Relaxed point defects in ZnSnN2 (Pna21)

Each is one defect in a periodic cell, named by the atoms that it adds and removes. Nearby atoms may have rearranged, and its site needn't be the most stable one. Unless it was free, the lattice is the bulk crystal's, which may come from another functional.

Na in place of one Zn atom (N32NaSn16Zn15, charge +1), loosely relaxed in r2SCAN:
64
Lattice="-5.8461 -6.7331 5.4736 5.8461 -6.7331 5.4736 -5.8461 6.7331 5.4736" pbc="T T T"
N 0.442 -2.53 2.109
Zn -0.687 -1.104 2.876
N -0.535 -4.199 4.85
N -3.421 -2.423 4.792
N -0.502 -0.837 4.824
N -3.449 0.865 4.812
N 2.406 -5.893 4.861
Zn 0.437 -5.899 5.507
Zn 3.367 -4.179 5.503
Sn -5.367 -2.507 5.495
Sn 0.504 -2.522 5.53
Sn -2.445 -0.759 5.524
Zn -5.378 0.823 5.518
Zn -2.463 2.466 5.491
Sn -5.382 4.152 5.495
Zn -2.339 -3.838 5.639
N -3.699 -5.371 5.672
Na -5.84 -5.911 5.818
N 3.385 -7.562 7.545
N 0.455 -5.893 7.54
N -2.507 2.543 7.531
N 0.445 -9.233 7.56
N -2.499 -7.57 7.613
N 3.464 -4.233 7.551
N -2.416 -4.118 7.613
N -5.374 -2.513 7.576
N 0.503 -2.544 7.587
N -2.463 -0.812 7.579
N -5.401 0.822 7.574
Sn -3.558 -5.812 8.097
Zn 2.375 -9.243 8.229
Sn 2.397 -5.869 8.219
Zn -3.439 -2.471 8.24
Zn -6.37 -0.861 8.219
Zn -0.509 -0.871 8.24
Sn -6.399 2.488 8.243
Zn -3.454 -9.27 8.271
Zn -0.493 -7.552 8.257
Sn -6.262 -4.269 8.265
Sn -0.491 -4.217 8.29
Sn -3.46 0.862 8.261
N -3.45 -5.888 10.235
N -0.574 -1.011 10.224
N -0.617 -10.788 10.26
N -3.44 -9.259 10.288
N -0.479 -7.536 10.284
N -0.508 -4.278 10.347
N -6.365 -4.227 10.334
N -9.294 -2.639 10.258
N -3.441 -2.566 10.27
N -6.337 -0.865 10.28
N -9.216 0.552 10.257
Sn -2.43 -7.562 10.897
Zn -2.466 -4.233 10.91
Sn -2.467 -0.891 10.932
Zn -5.367 -5.891 10.952
Sn -5.344 -2.557 10.972
Sn -8.196 -1.136 11.068
N -2.464 -7.58 12.996
N -5.441 -5.892 13.022
N -2.49 -4.176 13.015
Sn -3.479 -5.891 13.551
Zn -3.376 -9.278 13.68
Sn -6.417 -4.177 13.711

Na in place of one Zn atom (N32NaSn16Zn15, atomic moments summing to 0.7 μB), loosely relaxed in r2SCAN:
64
Lattice="-5.8461 -6.7331 5.4736 5.8461 -6.7331 5.4736 -5.8461 6.7331 5.4736" pbc="T T T"
N 0.496 -2.553 2.109
Zn -0.596 -1.068 2.838
N -3.235 -2.475 4.782
N -0.384 -0.83 4.798
N -0.421 -4.211 4.851
N -3.394 0.819 4.894
Zn -2.392 2.522 5.433
Zn 0.443 -5.952 5.498
Zn -2.377 -4.203 5.509
Sn 0.558 -2.534 5.518
Sn -5.122 -2.33 5.539
Sn -2.301 -0.798 5.535
Zn -5.354 0.833 5.52
Sn -5.335 4.13 5.495
Na -5.133 -6.134 5.589
Zn 3.053 -4.3 5.682
N 0.454 -5.941 7.544
N -2.439 2.512 7.534
N -2.475 -7.56 7.598
N 3.431 -7.552 7.567
N -2.463 -4.228 7.552
N 0.48 -2.555 7.576
N -5.306 -2.488 7.578
N -2.41 -0.845 7.588
N -5.375 0.812 7.556
N 3.268 -4.207 7.706
Sn -6.337 -4.262 8.005
Zn -3.381 -9.271 8.227
Zn 2.457 -9.276 8.203
Zn -0.508 -7.602 8.207
Sn -3.597 -5.873 8.229
Sn -0.528 -4.251 8.229
Sn -3.433 0.829 8.232
Sn 2.364 -5.93 8.305
Zn -3.352 -2.541 8.257
Zn -6.336 -0.867 8.255
Zn -0.456 -0.873 8.251
Sn -6.356 2.481 8.262
N -0.135 -10.776 10.248
N -6.311 -4.266 10.182
N -0.524 -1.028 10.234
N -8.954 0.851 10.222
N -3.354 -9.312 10.283
N -0.434 -7.559 10.251
N -3.358 -5.921 10.309
N -0.456 -4.289 10.298
N -3.363 -2.569 10.292
N -9.233 -2.529 10.327
N -6.284 -0.906 10.285
N -3.487 0.763 10.294
Zn -5.299 -5.868 10.946
Zn -2.405 -4.238 10.949
Sn -5.308 -2.599 10.904
Sn -2.369 -7.612 10.951
Sn -8.202 -0.864 10.994
Sn -2.395 -0.86 10.953
N -0.853 -11.388 11.221
N -2.419 -7.62 13.017
N -5.341 -5.927 13.015
N -2.427 -4.201 12.996
N -5.343 -2.536 13.005
Sn -6.333 -4.228 13.642
Sn -3.379 -5.912 13.686
Zn -3.427 -9.232 13.767

Na in place of one Zn atom (N80NaSn40Zn39, charge -1), relaxed in r2SCAN:
160
Lattice="0 13.4662 0 5.8461 6.7331 -10.9472 -11.6923 6.7331 -5.4736" pbc="T T T"
N -2.456 15.999 -14.362
N -5.376 21.034 -14.361
N -2.455 22.73 -14.365
N -2.438 12.622 -14.342
N -5.365 17.684 -14.341
N -2.438 19.354 -14.34
N -5.365 24.405 -14.339
N -5.391 14.293 -14.202
Zn -3.409 10.948 -13.687
Zn -6.332 12.62 -13.67
Zn -0.487 12.622 -13.686
Sn -3.444 14.308 -13.667
Sn -6.359 15.993 -13.665
Sn -0.517 15.99 -13.682
Zn -3.412 17.674 -13.685
Zn -6.329 19.356 -13.684
Zn -0.482 19.356 -13.68
Sn -3.437 21.041 -13.679
Sn -6.361 22.723 -13.682
Sn -0.514 22.722 -13.678
N -0.489 9.252 -11.602
N -3.394 10.933 -11.63
N 2.426 10.95 -11.63
N -6.323 12.613 -11.609
N -0.478 12.631 -11.633
N -3.397 14.311 -11.582
N 2.433 14.308 -11.605
N -6.344 16.006 -11.579
N -0.497 15.978 -11.606
N 2.419 17.644 -11.63
N -3.393 17.67 -11.629
N -6.311 19.366 -11.634
N -0.477 19.36 -11.628
N -3.41 21.045 -11.603
N 2.434 21.034 -11.603
N -6.328 22.715 -11.608
Sn 3.442 12.622 -10.953
Zn -5.369 14.31 -10.964
Zn 3.408 15.986 -10.953
Sn 3.426 19.327 -10.951
Sn -8.254 19.354 -10.954
Zn -8.284 22.725 -10.955
Zn -2.445 9.256 -10.946
Zn 3.387 9.269 -10.946
Sn -5.333 10.933 -10.935
Sn 0.499 10.948 -10.941
Sn -8.26 12.621 -10.937
Sn -2.413 12.623 -10.94
Zn 0.478 14.305 -10.95
Zn -8.294 15.992 -10.94
Zn -2.446 15.989 -10.941
Sn -5.334 17.679 -10.936
Sn 0.495 17.664 -10.943
Sn -2.415 19.359 -10.942
Zn -5.367 21.04 -10.942
Zn 0.482 21.037 -10.947
N 3.399 5.878 -8.871
N 0.467 7.566 -8.896
N -8.295 9.276 -8.915
N -2.458 9.258 -8.895
N 3.386 9.262 -8.889
N -5.359 10.943 -8.861
N 0.476 10.945 -8.866
N -8.288 12.623 -8.862
N -2.439 12.616 -8.863
N 3.405 12.617 -8.874
N -5.383 14.302 -8.903
N 0.465 14.3 -8.898
N -8.306 15.996 -8.887
N -2.457 15.995 -8.89
N 3.389 15.992 -8.898
N -5.359 17.678 -8.861
N 0.473 17.674 -8.867
N -8.28 19.343 -8.889
N -2.444 19.354 -8.868
N -5.384 21.036 -8.891
Sn -3.443 7.573 -8.203
Sn 2.413 7.569 -8.212
Sn -6.366 9.26 -8.197
Sn -0.515 9.253 -8.211
Zn -9.254 10.94 -8.209
Zn -3.404 10.938 -8.207
Zn 2.44 10.938 -8.216
Zn -6.329 12.624 -8.21
Zn -0.483 12.625 -8.205
Sn -9.288 14.308 -8.201
Sn -3.443 14.304 -8.215
Sn 2.407 14.303 -8.213
Sn -6.363 15.99 -8.208
Sn -0.517 15.986 -8.203
Zn -9.254 17.68 -8.206
Zn -3.405 17.674 -8.205
Zn 2.436 17.672 -8.216
Zn -6.333 19.353 -8.202
Zn -0.486 19.358 -8.211
Sn -9.261 21.041 -8.212
N 2.456 4.202 -6.168
N -0.466 5.899 -6.163
N -9.046 7.595 -6.192
N -9.235 10.942 -6.157
N -3.372 10.937 -6.159
N 2.453 10.934 -6.168
N -6.306 12.629 -6.157
N -0.458 12.635 -6.155
N -9.234 17.668 -6.155
N -3.372 17.664 -6.157
N -6.275 19.336 -6.154
N -3.4 7.577 -6.129
N 2.44 7.576 -6.133
N -0.483 9.25 -6.139
N -6.292 9.268 -6.127
N -9.242 14.314 -6.126
N -3.407 14.312 -6.143
N 2.441 14.311 -6.138
N -6.323 15.979 -6.132
N -0.476 15.982 -6.132
Sn 0.518 4.21 -5.48
Sn -2.402 5.891 -5.467
Na -11.212 7.577 -5.513
Zn -5.362 7.569 -5.473
Zn 0.486 7.575 -5.473
Zn -8.257 9.267 -5.471
Zn -2.435 9.256 -5.468
Sn -5.31 10.95 -5.468
Sn 0.516 10.935 -5.477
Sn -11.187 10.965 -5.476
Sn -8.249 12.624 -5.47
Sn -2.402 12.632 -5.479
Zn -11.197 14.309 -5.463
Zn -5.359 14.305 -5.469
Zn 0.491 14.311 -5.452
Zn -8.282 15.997 -5.471
Zn -2.434 15.982 -5.477
Sn -11.187 17.655 -5.473
Sn -5.311 17.657 -5.467
Sn -8.225 19.356 -5.476
N -5.361 4.208 -3.392
N 0.49 4.231 -3.416
N -2.44 5.886 -3.392
N -5.378 7.568 -3.421
N 0.468 7.575 -3.424
N -2.454 9.263 -3.419
N -5.362 10.946 -3.393
N 0.489 10.937 -3.411
N -2.453 12.621 -3.412
N -5.379 14.301 -3.418
N 0.47 14.315 -3.399
N -2.466 15.993 -3.439
Sn -0.524 2.557 -2.733
Zn -3.404 4.202 -2.73
Zn -0.479 5.896 -2.73
Sn -3.438 7.576 -2.731
Sn -0.513 9.263 -2.724
Zn -3.405 10.943 -2.73
Zn -0.49 12.614 -2.747
Sn -3.434 14.308 -2.731
N -0.561 12.461 -0.765
N -0.6 2.693 -0.71
N -0.463 5.937 -0.683
N -0.478 9.218 -0.654
